Relaxed crystal structures

YGe (Cmcm), relaxed in r2SCAN:
{"group": "Cmcm", "cell": {"a": 4.271, "b": 23.123, "c": 3.98}, "sites": [["Y", "4c", 0, 0.0654, 0.25], ["Y", "4c", 0, 0.3134, 0.25], ["Ge", "4c", 0, 0.4628, 0.25], ["Ge", "4c", 0, 0.1857, 0.25]]}

Y2GaGe (Cmcm), relaxed in r2SCAN:
{"group": "Cmcm", "cell": {"a": 4.134, "b": 23.588, "c": 4.133}, "sites": [["Y", "4c", 0, 0.0679, 0.25], ["Y", "4c", 0, 0.3128, 0.25], ["Ga", "4c", 0, 0.4672, 0.25], ["Ge", "4c", 0, 0.1872, 0.25]]}

ScGe (Cmcm), relaxed in r2SCAN:
{"group": "Cmcm", "cell": {"a": 4.064, "b": 21.387, "c": 3.742}, "sites": [["Sc", "4c", 0, 0.0643, 0.25], ["Sc", "4c", 0, 0.3159, 0.25], ["Ge", "4c", 0, 0.4588, 0.25], ["Ge", "4c", 0, 0.187, 0.25]]}

ScMgGe2 (Cmcm), relaxed in r2SCAN:
{"group": "Cmcm", "cell": {"a": 3.947, "b": 20.91, "c": 3.784}, "sites": [["Sc", "4c", 0, 0.0715, 0.25], ["Mg", "4c", 0, 0.3318, 0.25], ["Ge", "4c", 0, 0.4599, 0.25], ["Ge", "4c", 0, 0.2049, 0.25]]}

ScMgGeAs (Cmcm), relaxed in r2SCAN:
{"group": "Cmcm", "cell": {"a": 4.035, "b": 22.204, "c": 3.724}, "sites": [["Sc", "4c", 0, 0.0661, 0.25], ["Mg", "4c", 0, 0.304, 0.25], ["Ge", "4c", 0, 0.4611, 0.25], ["As", "4c", 0, 0.1822, 0.25]]}

ScGaGe2 (Cmcm), relaxed in r2SCAN:
{"group": "Cmcm", "cell": {"a": 3.854, "b": 20.226, "c": 3.807}, "sites": [["Sc", "4c", 0, 0.0778, 0.25], ["Ge", "4c", 0, 0.4583, 0.25], ["Ge", "4c", 0, 0.6796, 0.25], ["Ga", "4c", 0, 0.8055, 0.25]]}

YFeGe2 (P21/m), no spin, relaxed in r2SCAN:
{"group": "P2_1/m", "cell": {"a": 4.327, "b": 4.169, "c": 8.061, "beta": 103.65}, "sites": [["Y", "2e", 0.1262, 0.25, 0.2114], ["Fe", "2e", 0.3815, 0.25, 0.6095], ["Ge", "2e", 0.4296, 0.25, 0.8982], ["Ge", "2e", 0.8168, 0.25, 0.5006]]}

LaGe3 (Cmcm), relaxed in r2SCAN:
{"group": "Cmcm", "cell": {"a": 4.122, "b": 22.646, "c": 3.983}, "sites": [["La", "4c", 0, 0.0872, 0.25], ["Ge", "4c", 0, 0.4669, 0.25], ["Ge", "4c", 0, 0.6942, 0.25], ["Ge", "4c", 0, 0.8031, 0.25]]}

CaYGe2 (Cmcm), relaxed in r2SCAN:
{"group": "Cmcm", "cell": {"a": 4.351, "b": 23.95, "c": 3.954}, "sites": [["Ca", "4c", 0, 0.0671, 0.25], ["Y", "4c", 0, 0.311, 0.25], ["Ge", "4c", 0, 0.4672, 0.25], ["Ge", "4c", 0, 0.1878, 0.25]]}

CaYGe2 (C2/m), relaxed in r2SCAN:
{"group": "C2/m", "cell": {"a": 21.764, "b": 4.05, "c": 4.376, "beta": 99.16}, "sites": [["Ca", "4i", 0.182, 0, 0.4468], ["Y", "4i", 0.4325, 0, 0.1563], ["Ge", "4i", 0.0448, 0, 0.3393], ["Ge", "4i", 0.2884, 0, 0.0302]]}

ThGe3 (Cmcm), relaxed in r2SCAN:
{"group": "Cmcm", "cell": {"a": 4.123, "b": 21.644, "c": 4.012}, "sites": [["Th", "4c", 0, 0.0867, 0.25], ["Ge", "4c", 0, 0.4623, 0.25], ["Ge", "4c", 0, 0.6929, 0.25], ["Ge", "4c", 0, 0.8064, 0.25]]}

CaGe3 (Cmcm), relaxed in r2SCAN:
{"group": "Cmcm", "cell": {"a": 3.964, "b": 22.688, "c": 3.903}, "sites": [["Ca", "4c", 0, 0.0866, 0.25], ["Ge", "4c", 0, 0.4673, 0.25], ["Ge", "4c", 0, 0.6948, 0.25], ["Ge", "4c", 0, 0.8039, 0.25]]}
